Relaxed structures from a DFT study of Zn on Si's site in SiGe (F-43m); an ordered alloy

They can include metastable forms, forms that only their symmetry keeps from distorting, and reference structures, such as a clean host or a free molecule. Many lattices were held, and may come from another functional. Learned potentials proposed many of the starting structures, and made any amorphous part.

A supercell with the defect (108 Ge, 107 Si and 1 Zn atoms, charge -2), relaxed in r2SCAN:
216
Lattice="-0.0001 0 -16.6403 16.6402 0 0.0001 0 -16.6402 0" pbc="T T T"
Si 1.349 -15.254 -15.256
Si 6.924 -15.261 -15.262
Si 12.483 -15.253 -15.252
Si 4.152 -12.489 -15.262
Si 9.706 -12.481 -15.254
Si 15.252 -12.483 -15.252
Si 1.386 -9.706 -15.255
Si 6.931 -9.706 -15.254
Si 12.481 -9.706 -15.254
Si 4.159 -6.928 -15.254
Si 9.706 -6.931 -15.254
Si 15.261 -6.924 -15.262
Si 1.421 -4.154 -15.26
Si 6.927 -4.159 -15.254
Si 12.489 -4.152 -15.262
Si 4.154 -1.421 -15.26
Si 9.706 -1.386 -15.255
Si 15.254 -1.349 -15.255
Ge 0.008 -13.857 -13.856
Ge 5.544 -13.87 -13.869
Ge 11.095 -13.869 -13.867
Ge 2.775 -11.097 -13.869
Ge 8.318 -11.095 -13.868
Ge 13.869 -11.095 -13.868
Ge 0 -8.317 -13.869
Ge 5.544 -8.318 -13.87
Ge 11.095 -8.318 -13.868
Ge 2.764 -5.554 -13.86
Ge 8.318 -5.544 -13.87
Ge 13.87 -5.544 -13.869
Ge 0.002 -2.77 -13.887
Ge 5.553 -2.764 -13.86
Ge 11.096 -2.775 -13.869
Ge 2.77 -0.002 -13.887
Ge 8.317 0 -13.868
Ge 13.856 -0.009 -13.855
Si 4.151 -15.261 -12.49
Si 9.706 -15.254 -12.482
Si 15.252 -15.253 -12.482
Si 1.384 -12.47 -12.471
Si 6.931 -12.482 -12.483
Si 12.481 -12.482 -12.48
Si 4.159 -9.706 -12.482
Si 9.706 -9.707 -12.481
Si 15.254 -9.706 -12.482
Si 1.39 -6.94 -12.474
Si 6.931 -6.931 -12.482
Si 12.482 -6.931 -12.483
Si 4.159 -4.159 -12.486
Si 9.706 -4.159 -12.482
Si 15.261 -4.152 -12.49
Si 1.386 -1.386 -12.492
Si 6.94 -1.39 -12.474
Si 12.47 -1.385 -12.471
Ge 2.775 -13.87 -11.096
Ge 8.319 -13.868 -11.094
Ge 13.869 -13.869 -11.092
Ge 0.001 -11.089 -11.089
Ge 5.546 -11.095 -11.095
Ge 11.095 -11.095 -11.093
Ge 2.772 -8.324 -11.09
Ge 8.319 -8.319 -11.095
Ge 13.868 -8.319 -11.094
Ge -0.001 -5.545 -11.096
Ge 5.544 -5.544 -11.096
Ge 11.095 -5.546 -11.095
Ge 2.772 -2.772 -11.098
Ge 8.324 -2.772 -11.09
Ge 13.87 -2.775 -11.095
Ge 0.002 -0.002 -11.097
Ge 5.545 0 -11.097
Ge 11.089 -0.001 -11.088
Si 1.387 -15.255 -9.707
Si 6.932 -15.254 -9.708
Si 12.482 -15.255 -9.705
Si 4.16 -12.481 -9.708
Si 9.707 -12.482 -9.706
Si 15.255 -12.482 -9.705
Si 1.387 -9.706 -9.707
Si 6.932 -9.707 -9.707
Si 12.481 -9.707 -9.706
Si 4.159 -6.932 -9.707
Si 9.707 -6.933 -9.707
Si 15.254 -6.932 -9.708
Si 1.386 -4.158 -9.707
Si 6.931 -4.159 -9.707
Si 12.481 -4.16 -9.707
Si 4.158 -1.387 -9.708
Si 9.707 -1.388 -9.707
Si 15.255 -1.387 -9.707
Ge 0 -13.869 -8.316
Ge 5.546 -13.869 -8.319
Ge 11.096 -13.868 -8.317
Ge 2.773 -11.09 -8.324
Ge 8.32 -11.095 -8.319
Ge 13.868 -11.096 -8.317
Ge 0.001 -8.325 -8.324
Ge 5.546 -8.318 -8.319
Ge 11.095 -8.32 -8.319
Ge 2.775 -5.545 -8.317
Ge 8.318 -5.546 -8.319
Ge 13.869 -5.546 -8.319
Ge 0.002 -2.773 -8.316
Ge 5.545 -2.775 -8.317
Ge 11.09 -2.773 -8.324
Ge 2.773 -0.002 -8.316
Ge 8.325 -0.001 -8.324
Ge 13.869 -0.001 -8.316
Si 4.161 -15.253 -6.93
Si 9.709 -15.255 -6.932
Si 15.264 -15.264 -6.922
Si 1.391 -12.473 -6.941
Si 6.933 -12.482 -6.932
Si 12.484 -12.484 -6.929
Si 4.16 -9.706 -6.932
Si 9.707 -9.707 -6.932
Si 15.255 -9.709 -6.932
Si 1.384 -6.942 -6.943
Si 6.931 -6.931 -6.931
Si 12.481 -6.933 -6.932
Si 4.152 -4.152 -6.924
Si 9.706 -4.16 -6.932
Si 15.252 -4.161 -6.93
Si 1.387 -1.387 -6.923
Si 6.943 -1.384 -6.943
Si 12.473 -1.391 -6.941
Ge 2.766 -13.859 -5.554
Ge 0.009 -5.557 -5.556
Ge 13.86 -2.766 -5.554
Ge 5.558 -0.009 -5.557
Ge 8.322 -13.869 -5.544
Ge 13.872 -13.872 -5.542
Ge 0 -11.098 -5.544
Ge 5.546 -11.095 -5.545
Ge 11.096 -11.096 -5.545
Ge 2.775 -8.318 -5.544
Ge 8.319 -8.319 -5.546
Ge 13.869 -8.322 -5.544
Ge 5.544 -5.544 -5.544
Ge 11.095 -5.546 -5.544
Ge 2.771 -2.771 -5.526
Ge 8.318 -2.775 -5.544
Ge 0.007 -0.006 -5.522
Ge 11.098 -0.001 -5.544
Si 1.426 -15.259 -4.155
Si 6.931 -15.252 -4.161
Si 4.161 -12.483 -4.161
Si 9.709 -12.482 -4.159
Si 1.387 -9.707 -4.159
Si 6.932 -9.706 -4.16
Si 12.482 -9.709 -4.159
Si 4.151 -6.924 -4.152
Si 9.706 -6.932 -4.16
Si 15.253 -6.931 -4.161
Si 1.349 -4.157 -4.159
Si 6.924 -4.152 -4.152
Si 12.483 -4.161 -4.161
Si 9.707 -1.387 -4.159
Si 15.26 -1.426 -4.154
Si 4.158 -1.349 -4.159
Si 12.492 -15.264 -4.149
Si 15.264 -12.492 -4.149
Ge 0.007 -13.892 -2.767
Ge 5.558 -13.856 -2.765
Ge 11.098 -13.869 -2.773
Ge 2.773 -11.098 -2.771
Ge 8.325 -11.089 -2.773
Ge 13.869 -11.097 -2.773
Ge 0.002 -8.317 -2.771
Ge 5.545 -8.317 -2.774
Ge 11.09 -8.325 -2.772
Ge 13.858 -5.557 -2.764
Ge 2.77 -5.526 -2.771
Ge 8.317 -5.545 -2.774
Ge 0.015 -2.765 -2.759
Ge 5.526 -2.77 -2.771
Ge 11.098 -2.773 -2.771
Ge 2.767 -0.012 -2.761
Ge 8.317 -0.002 -2.771
Ge 13.892 -0.006 -2.767
Si 4.159 -15.254 -1.425
Si 9.707 -15.255 -1.387
Si 1.387 -12.491 -1.386
Si 6.943 -12.47 -1.389
Si 12.473 -12.473 -1.382
Si 4.158 -9.706 -1.387
Si 9.707 -9.706 -1.386
Si 15.255 -9.707 -1.387
Si 1.386 -6.922 -1.387
Si 6.94 -6.94 -1.384
Si 12.471 -6.942 -1.389
Si 4.153 -4.153 -1.352
Si 9.706 -4.158 -1.387
Si 15.256 -4.157 -1.425
Zn 1.384 -1.381 -1.39
Si 6.922 -1.386 -1.387
Si 12.491 -1.387 -1.386
Si 15.259 -15.259 -1.347
Ge 2.771 -13.888 -0.003
Ge 8.318 -13.87 0.002
Ge 13.859 -13.859 -0.007
Ge 0.002 -11.098 -0.001
Ge 5.545 -11.096 0.001
Ge 11.09 -11.09 0
Ge 2.772 -8.316 -0.002
Ge 8.324 -8.324 -0.001
Ge 13.87 -8.318 0.002
Ge 5.553 -5.553 -0.009
Ge 0.002 -5.526 -0.003
Ge 11.097 -5.545 0.001
Ge 2.758 -2.758 -0.014
Ge 8.316 -2.772 -0.002
Ge 13.888 -2.771 -0.003
Ge 0.012 -0.013 -0.006
Ge 5.526 -0.002 -0.003
Ge 11.098 -0.002 0

A supercell with the defect (256 Ge, 255 Si and 1 Zn atoms, charge -2), relaxed in r2SCAN:
512
Lattice="-0.0002 0 -22.1871 22.187 0 0.0002 0 -22.187 0" pbc="T T T"
Si 1.35 -20.803 -20.803
Si 6.925 -20.807 -20.808
Si 12.48 -20.8 -20.8
Si 18.029 -20.799 -20.799
Si 4.153 -18.035 -20.808
Si 9.706 -18.028 -20.801
Si 15.253 -18.026 -20.8
Si 20.799 -18.029 -20.799
Si 1.386 -15.255 -20.801
Si 6.932 -15.254 -20.801
Si 12.48 -15.253 -20.801
Si 18.026 -15.254 -20.8
Si 4.16 -12.48 -20.8
Si 9.707 -12.48 -20.801
Si 15.253 -12.48 -20.801
Si 20.8 -12.48 -20.8
Si 1.387 -9.705 -20.801
Si 6.934 -9.706 -20.8
Si 12.48 -9.707 -20.801
Si 18.028 -9.706 -20.801
Si 4.16 -6.93 -20.8
Si 9.706 -6.934 -20.8
Si 15.254 -6.932 -20.801
Si 20.807 -6.925 -20.808
Si 1.421 -4.154 -20.807
Si 6.93 -4.16 -20.8
Si 12.48 -4.16 -20.8
Si 18.035 -4.153 -20.808
Si 4.154 -1.421 -20.807
Si 9.705 -1.387 -20.801
Si 15.255 -1.386 -20.801
Si 20.802 -1.351 -20.803
Ge 0.007 -19.406 -19.406
Ge 5.544 -19.416 -19.416
Ge 11.093 -19.413 -19.413
Ge 16.641 -19.416 -19.415
Ge 2.775 -16.643 -19.415
Ge 8.319 -16.641 -19.414
Ge 13.867 -16.641 -19.414
Ge 19.415 -16.641 -19.415
Ge 0.001 -13.867 -19.414
Ge 5.547 -13.867 -19.413
Ge 11.093 -13.867 -19.414
Ge 16.64 -13.867 -19.414
Ge 2.773 -11.093 -19.414
Ge 8.32 -11.094 -19.414
Ge 13.867 -11.093 -19.414
Ge 19.413 -11.094 -19.413
Ge -0.002 -8.317 -19.414
Ge 5.544 -8.319 -19.416
Ge 11.094 -8.32 -19.414
Ge 16.641 -8.319 -19.413
Ge 2.765 -5.553 -19.407
Ge 8.319 -5.544 -19.416
Ge 13.867 -5.547 -19.413
Ge 19.416 -5.544 -19.416
Ge 0.001 -2.771 -19.432
Ge 5.553 -2.765 -19.408
Ge 11.093 -2.773 -19.414
Ge 16.643 -2.775 -19.414
Ge 2.771 -0.002 -19.432
Ge 8.317 0.001 -19.414
Ge 13.867 -0.001 -19.414
Ge 19.406 -0.007 -19.406
Si 4.153 -20.807 -18.035
Si 9.706 -20.801 -18.028
Si 15.253 -20.8 -18.027
Si 20.799 -20.799 -18.029
Si 1.383 -18.02 -18.021
Si 6.931 -18.029 -18.029
Si 12.48 -18.027 -18.027
Si 18.027 -18.027 -18.027
Si 4.159 -15.254 -18.028
Si 9.706 -15.254 -18.027
Si 15.253 -15.254 -18.027
Si 20.8 -15.253 -18.027
Si 1.386 -12.48 -18.027
Si 6.933 -12.48 -18.027
Si 12.48 -12.48 -18.027
Si 18.027 -12.48 -18.027
Si 4.16 -9.706 -18.027
Si 9.706 -9.706 -18.027
Si 15.254 -9.706 -18.027
Si 20.801 -9.706 -18.028
Si 1.39 -6.938 -18.022
Si 6.932 -6.932 -18.028
Si 12.48 -6.933 -18.027
Si 18.029 -6.931 -18.029
Si 4.16 -4.16 -18.031
Si 9.706 -4.16 -18.027
Si 15.254 -4.159 -18.028
Si 20.807 -4.153 -18.035
Si 1.386 -1.386 -18.037
Si 6.938 -1.39 -18.022
Si 12.48 -1.387 -18.027
Si 18.02 -1.383 -18.021
Ge 2.775 -19.414 -16.643
Ge 8.32 -19.413 -16.641
Ge 13.867 -19.414 -16.64
Ge 19.416 -19.416 -16.64
Ge 0.001 -16.636 -16.636
Ge 5.547 -16.641 -16.641
Ge 11.093 -16.64 -16.64
Ge 16.641 -16.641 -16.641
Ge 2.774 -13.867 -16.64
Ge 8.32 -13.867 -16.64
Ge 13.867 -13.867 -16.64
Ge 19.414 -13.867 -16.64
Ge 0 -11.093 -16.64
Ge 5.546 -11.094 -16.64
Ge 11.093 -11.093 -16.64
Ge 16.64 -11.093 -16.64
Ge 2.771 -8.324 -16.637
Ge 8.319 -8.319 -16.641
Ge 13.867 -8.32 -16.64
Ge 19.413 -8.32 -16.641
Ge -0.002 -5.546 -16.643
Ge 5.544 -5.544 -16.642
Ge 11.094 -5.547 -16.64
Ge 16.641 -5.547 -16.641
Ge 2.771 -2.772 -16.644
Ge 8.324 -2.771 -16.637
Ge 13.867 -2.774 -16.64
Ge 19.414 -2.775 -16.643
Ge 0.002 -0.002 -16.644
Ge 5.546 0.001 -16.643
Ge 11.093 0 -16.64
Ge 16.636 -0.002 -16.636
Si 1.386 -20.8 -15.255
Si 6.932 -20.801 -15.254
Si 12.48 -20.8 -15.254
Si 18.026 -20.8 -15.254
Si 4.159 -18.028 -15.254
Si 9.706 -18.027 -15.254
Si 15.253 -18.027 -15.254
Si 20.8 -18.026 -15.254
Si 1.386 -15.252 -15.252
Si 6.933 -15.254 -15.254
Si 12.48 -15.254 -15.254
Si 18.027 -15.254 -15.254
Si 4.16 -12.48 -15.254
Si 9.706 -12.48 -15.254
Si 15.253 -12.48 -15.254
Si 20.8 -12.48 -15.253
Si 1.387 -9.708 -15.252
Si 6.933 -9.706 -15.254
Si 12.48 -9.707 -15.254
Si 18.027 -9.706 -15.254
Si 4.16 -6.934 -15.254
Si 9.706 -6.933 -15.254
Si 15.254 -6.933 -15.254
Si 20.801 -6.932 -15.254
Si 1.387 -4.16 -15.255
Si 6.934 -4.16 -15.254
Si 12.48 -4.16 -15.254
Si 18.028 -4.159 -15.254
Si 4.159 -1.387 -15.255
Si 9.708 -1.387 -15.252
Si 15.251 -1.386 -15.252
Si 20.8 -1.386 -15.255
Ge 0 -19.414 -13.867
Ge 5.547 -19.413 -13.867
Ge 11.093 -19.414 -13.867
Ge 16.64 -19.414 -13.866
Ge 2.774 -16.64 -13.867
Ge 8.32 -16.64 -13.867
Ge 13.867 -16.64 -13.867
Ge 19.414 -16.64 -13.866
Ge 0.001 -13.866 -13.866
Ge 5.547 -13.867 -13.867
Ge 11.093 -13.867 -13.867
Ge 16.64 -13.867 -13.867
Ge 2.772 -11.094 -13.866
Ge 8.32 -11.093 -13.867
Ge 13.867 -11.094 -13.867
Ge 19.414 -11.093 -13.867
Ge 0 -8.321 -13.867
Ge 5.546 -8.32 -13.867
Ge 11.093 -8.32 -13.867
Ge 16.64 -8.32 -13.867
Ge 2.773 -5.547 -13.867
Ge 8.32 -5.547 -13.867
Ge 13.867 -5.547 -13.867
Ge 19.413 -5.547 -13.867
Ge 0 -2.774 -13.867
Ge 5.547 -2.773 -13.867
Ge 11.094 -2.772 -13.866
Ge 16.64 -2.774 -13.867
Ge 2.774 0 -13.867
Ge 8.321 0 -13.867
Ge 13.866 -0.001 -13.866
Ge 19.414 -0.001 -13.867
Si 4.16 -20.8 -12.48
Si 9.707 -20.8 -12.48
Si 15.253 -20.8 -12.48
Si 20.8 -20.8 -12.48
Si 1.386 -18.027 -12.48
Si 6.933 -18.027 -12.48
Si 12.48 -18.027 -12.48
Si 18.027 -18.027 -12.48
Si 4.16 -15.253 -12.48
Si 9.706 -15.254 -12.48
Si 15.253 -15.254 -12.48
Si 20.8 -15.253 -12.48
Si 1.387 -12.48 -12.48
Si 6.933 -12.48 -12.48
Si 12.48 -12.48 -12.48
Si 18.027 -12.48 -12.48
Si 4.16 -9.707 -12.481
Si 9.707 -9.707 -12.48
Si 15.253 -9.707 -12.48
Si 20.8 -9.707 -12.48
Si 1.386 -6.933 -12.48
Si 6.933 -6.933 -12.48
Si 12.48 -6.933 -12.48
Si 18.027 -6.933 -12.48
Si 4.16 -4.16 -12.48
Si 9.707 -4.16 -12.481
Si 15.253 -4.16 -12.48
Si 20.8 -4.16 -12.48
Si 1.386 -1.387 -12.48
Si 6.933 -1.387 -12.48
Si 12.48 -1.387 -12.48
Si 18.027 -1.387 -12.48
Ge 2.773 -19.414 -11.093
Ge 8.32 -19.414 -11.094
Ge 13.867 -19.414 -11.093
Ge 19.413 -19.413 -11.093
Ge 0 -16.64 -11.093
Ge 5.546 -16.641 -11.094
Ge 11.093 -16.64 -11.093
Ge 16.64 -16.641 -11.093
Ge 2.772 -13.866 -11.094
Ge 8.32 -13.867 -11.093
Ge 13.867 -13.867 -11.093
Ge 19.414 -13.867 -11.093
Ge 0.001 -11.095 -11.094
Ge 5.547 -11.093 -11.093
Ge 11.093 -11.094 -11.093
Ge 16.64 -11.094 -11.093
Ge 2.774 -8.32 -11.093
Ge 8.32 -8.32 -11.093
Ge 13.867 -8.32 -11.093
Ge 19.414 -8.32 -11.094
Ge 0.001 -5.547 -11.093
Ge 5.547 -5.547 -11.094
Ge 11.093 -5.547 -11.093
Ge 16.64 -5.547 -11.094
Ge 2.773 -2.774 -11.093
Ge 8.32 -2.774 -11.093
Ge 13.866 -2.772 -11.094
Ge 19.414 -2.773 -11.093
Ge 0 0 -11.093
Ge 5.547 -0.001 -11.093
Ge 11.095 -0.001 -11.094
Ge 16.64 0 -11.092
Si 1.387 -20.801 -9.705
Si 6.934 -20.8 -9.707
Si 12.48 -20.8 -9.707
Si 18.029 -20.802 -9.705
Si 4.16 -18.026 -9.707
Si 9.707 -18.027 -9.707
Si 15.254 -18.028 -9.706
Si 20.802 -18.029 -9.705
Si 1.388 -15.252 -9.709
Si 6.933 -15.254 -9.707
Si 12.48 -15.254 -9.707
Si 18.028 -15.254 -9.706
Si 4.16 -12.48 -9.707
Si 9.707 -12.48 -9.707
Si 15.254 -12.48 -9.707
Si 20.8 -12.48 -9.707
Si 1.386 -9.709 -9.709
Si 6.933 -9.706 -9.707
Si 12.48 -9.707 -9.707
Si 18.027 -9.707 -9.707
Si 4.159 -6.932 -9.706
Si 9.706 -6.933 -9.707
Si 15.254 -6.933 -9.707
Si 20.8 -6.934 -9.707
Si 1.386 -4.159 -9.705
Si 6.932 -4.159 -9.706
Si 12.48 -4.16 -9.707
Si 18.026 -4.16 -9.707
Si 4.159 -1.386 -9.705
Si 9.708 -1.386 -9.709
Si 15.252 -1.388 -9.709
Si 20.801 -1.388 -9.705
Ge 0 -19.416 -8.316
Ge 5.545 -19.416 -8.32
Ge 11.094 -19.414 -8.32
Ge 16.642 -19.414 -8.318
Ge 2.772 -16.636 -8.324
Ge 8.32 -16.641 -8.319
Ge 13.867 -16.641 -8.32
Ge 19.414 -16.642 -8.318
Ge 0 -13.868 -8.32
Ge 5.546 -13.867 -8.32
Ge 11.093 -13.867 -8.32
Ge 16.641 -13.867 -8.32
Ge 2.774 -11.093 -8.32
Ge 8.32 -11.093 -8.32
Ge 13.867 -11.094 -8.32
Ge 19.414 -11.094 -8.32
Ge 0.002 -8.324 -8.324
Ge 5.547 -8.319 -8.32
Ge 11.093 -8.32 -8.32
Ge 16.641 -8.32 -8.319
Ge 2.775 -5.546 -8.317
Ge 8.319 -5.547 -8.32
Ge 13.867 -5.547 -8.32
Ge 19.416 -5.545 -8.319
Ge 0.002 -2.772 -8.316
Ge 5.546 -2.775 -8.317
Ge 11.093 -2.774 -8.32
Ge 16.637 -2.772 -8.324
Ge 2.772 -0.002 -8.316
Ge 8.324 -0.002 -8.324
Ge 13.868 0 -8.32
Ge 19.416 0 -8.316
Si 4.161 -20.799 -6.931
Si 9.707 -20.8 -6.934
Si 15.255 -20.802 -6.932
Si 20.809 -20.809 -6.923
Si 1.391 -18.021 -6.939
Si 6.933 -18.027 -6.933
Si 12.48 -18.027 -6.933
Si 18.03 -18.03 -6.931
Si 4.16 -15.254 -6.934
Si 9.707 -15.254 -6.933
Si 15.254 -15.254 -6.933
Si 20.802 -15.255 -6.932
Si 1.386 -12.48 -6.934
Si 6.933 -12.48 -6.934
Si 12.48 -12.48 -6.933
Si 18.027 -12.48 -6.933
Si 4.159 -9.706 -6.933
Si 9.706 -9.706 -6.933
Si 15.253 -9.707 -6.933
Si 20.8 -9.707 -6.934
Si 1.383 -6.94 -6.94
Si 6.931 -6.931 -6.932
Si 12.48 -6.933 -6.934
Si 18.027 -6.933 -6.933
Si 4.153 -4.153 -6.926
Si 9.706 -4.159 -6.933
Si 15.254 -4.16 -6.934
Si 20.799 -4.161 -6.931
Si 1.387 -1.387 -6.923
Si 6.94 -1.383 -6.94
Si 12.48 -1.387 -6.934
Si 18.021 -1.391 -6.939
Ge 2.767 -19.407 -5.554
Ge 0.007 -5.554 -5.554
Ge 19.407 -2.766 -5.553
Ge 5.555 -0.007 -5.554
Ge 8.321 -19.416 -5.545
Ge 13.867 -19.413 -5.547
Ge 19.416 -19.416 -5.544
Ge 0 -16.644 -5.545
Ge 5.545 -16.641 -5.545
Ge 11.094 -16.64 -5.546
Ge 16.642 -16.642 -5.546
Ge 2.773 -13.867 -5.546
Ge 8.32 -13.867 -5.546
Ge 13.867 -13.867 -5.546
Ge 19.413 -13.867 -5.547
Ge 0.001 -11.093 -5.547
Ge 5.547 -11.094 -5.547
Ge 11.094 -11.093 -5.546
Ge 16.64 -11.094 -5.546
Ge 2.775 -8.318 -5.546
Ge 8.32 -8.32 -5.547
Ge 13.867 -8.32 -5.546
Ge 19.416 -8.32 -5.544
Ge 5.544 -5.544 -5.544
Ge 11.094 -5.547 -5.547
Ge 16.641 -5.545 -5.545
Ge 2.772 -2.771 -5.528
Ge 8.318 -2.775 -5.546
Ge 13.867 -2.773 -5.546
Ge 0.005 -0.004 -5.525
Ge 11.093 -0.001 -5.547
Ge 16.644 0 -5.545
Si 1.425 -20.806 -4.155
Si 6.931 -20.799 -4.161
Si 12.48 -20.8 -4.16
Si 18.037 -20.809 -4.151
Si 4.161 -18.029 -4.161
Si 9.707 -18.026 -4.16
Si 15.255 -18.029 -4.159
Si 20.809 -18.037 -4.151
Si 1.387 -15.255 -4.159
Si 6.934 -15.253 -4.16
Si 12.48 -15.253 -4.16
Si 18.029 -15.255 -4.159
Si 4.16 -12.48 -4.16
Si 9.707 -12.48 -4.16
Si 15.253 -12.48 -4.16
Si 20.8 -12.48 -4.16
Si 1.386 -9.705 -4.16
Si 6.932 -9.706 -4.159
Si 12.48 -9.707 -4.16
Si 18.026 -9.707 -4.16
Si 4.153 -6.925 -4.153
Si 9.706 -6.932 -4.159
Si 15.253 -6.934 -4.16
Si 20.799 -6.931 -4.161
Si 1.35 -4.156 -4.157
Si 6.925 -4.153 -4.153
Si 12.48 -4.16 -4.16
Si 18.03 -4.161 -4.161
Si 4.157 -1.351 -4.158
Si 9.705 -1.386 -4.16
Si 15.255 -1.388 -4.159
Si 20.807 -1.425 -4.154
Ge 0.005 -19.436 -2.769
Ge 5.555 -19.406 -2.766
Ge 11.093 -19.414 -2.773
Ge 16.644 -19.416 -2.774
Ge 2.772 -16.645 -2.771
Ge 8.324 -16.636 -2.772
Ge 13.868 -16.64 -2.773
Ge 19.416 -16.644 -2.774
Ge 0 -13.868 -2.773
Ge 5.547 -13.867 -2.773
Ge 11.095 -13.866 -2.772
Ge 16.64 -13.868 -2.773
Ge 2.774 -11.093 -2.773
Ge 8.321 -11.093 -2.773
Ge 13.866 -11.095 -2.772
Ge 19.414 -11.093 -2.773
Ge 0.002 -8.316 -2.771
Ge 5.546 -8.317 -2.775
Ge 11.093 -8.321 -2.773
Ge 16.637 -8.324 -2.772
Ge 19.406 -5.554 -2.766
Ge 2.771 -5.528 -2.772
Ge 8.317 -5.546 -2.775
Ge 13.867 -5.547 -2.773
Ge 0.015 -2.763 -2.759
Ge 5.528 -2.771 -2.772
Ge 11.093 -2.774 -2.773
Ge 16.645 -2.772 -2.771
Ge 2.765 -0.012 -2.761
Ge 8.316 -0.002 -2.771
Ge 13.868 0 -2.773
Ge 19.436 -0.005 -2.769
Si 4.157 -20.803 -1.423
Si 9.705 -20.8 -1.387
Si 15.255 -20.801 -1.386
Si 1.387 -18.037 -1.386
Si 6.94 -18.02 -1.39
Si 12.48 -18.027 -1.387
Si 18.021 -18.021 -1.382
Si 4.159 -15.255 -1.387
Si 9.709 -15.252 -1.388
Si 15.252 -15.252 -1.386
Si 20.801 -15.255 -1.386
Si 1.387 -12.48 -1.387
Si 6.933 -12.48 -1.387
Si 12.48 -12.48 -1.387
Si 18.027 -12.48 -1.387
Si 4.16 -9.705 -1.386
Si 9.708 -9.708 -1.386
Si 15.252 -9.708 -1.387
Si 20.8 -9.705 -1.387
Si 1.386 -6.923 -1.387
Si 6.938 -6.938 -1.383
Si 12.48 -6.933 -1.387
Si 18.021 -6.94 -1.39
Si 4.153 -4.153 -1.352
Si 9.705 -4.16 -1.386
Si 15.255 -4.159 -1.387
Si 20.804 -4.156 -1.423
Zn 1.385 -1.382 -1.389
Si 6.923 -1.386 -1.387
Si 12.48 -1.387 -1.387
Si 18.037 -1.387 -1.386
Si 20.806 -20.806 -1.348
Ge 2.772 -19.432 -0.002
Ge 8.318 -19.414 0.002
Ge 13.867 -19.414 0
Ge 19.407 -19.407 -0.007
Ge 0.002 -16.645 -0.001
Ge 5.546 -16.643 0.001
Ge 11.093 -16.64 0
Ge 16.637 -16.637 -0.001
Ge 2.774 -13.867 0
Ge 8.321 -13.867 0
Ge 13.866 -13.866 -0.001
Ge 19.414 -13.867 0
Ge 0 -11.093 0
Ge 5.547 -11.093 0
Ge 11.094 -11.094 -0.001
Ge 16.64 -11.093 0
Ge 2.772 -8.316 -0.002
Ge 8.324 -8.324 -0.002
Ge 13.867 -8.32 0
Ge 19.414 -8.318 0.002
Ge 5.553 -5.553 -0.008
Ge 0.002 -5.528 -0.003
Ge 11.093 -5.547 0
Ge 16.643 -5.546 0.001
Ge 2.757 -2.757 -0.015
Ge 8.316 -2.772 -0.002
Ge 13.867 -2.774 0
Ge 19.433 -2.772 -0.002
Ge 0.012 -0.012 -0.008
Ge 5.528 -0.002 -0.003
Ge 11.093 0 0
Ge 16.645 -0.002 -0.001
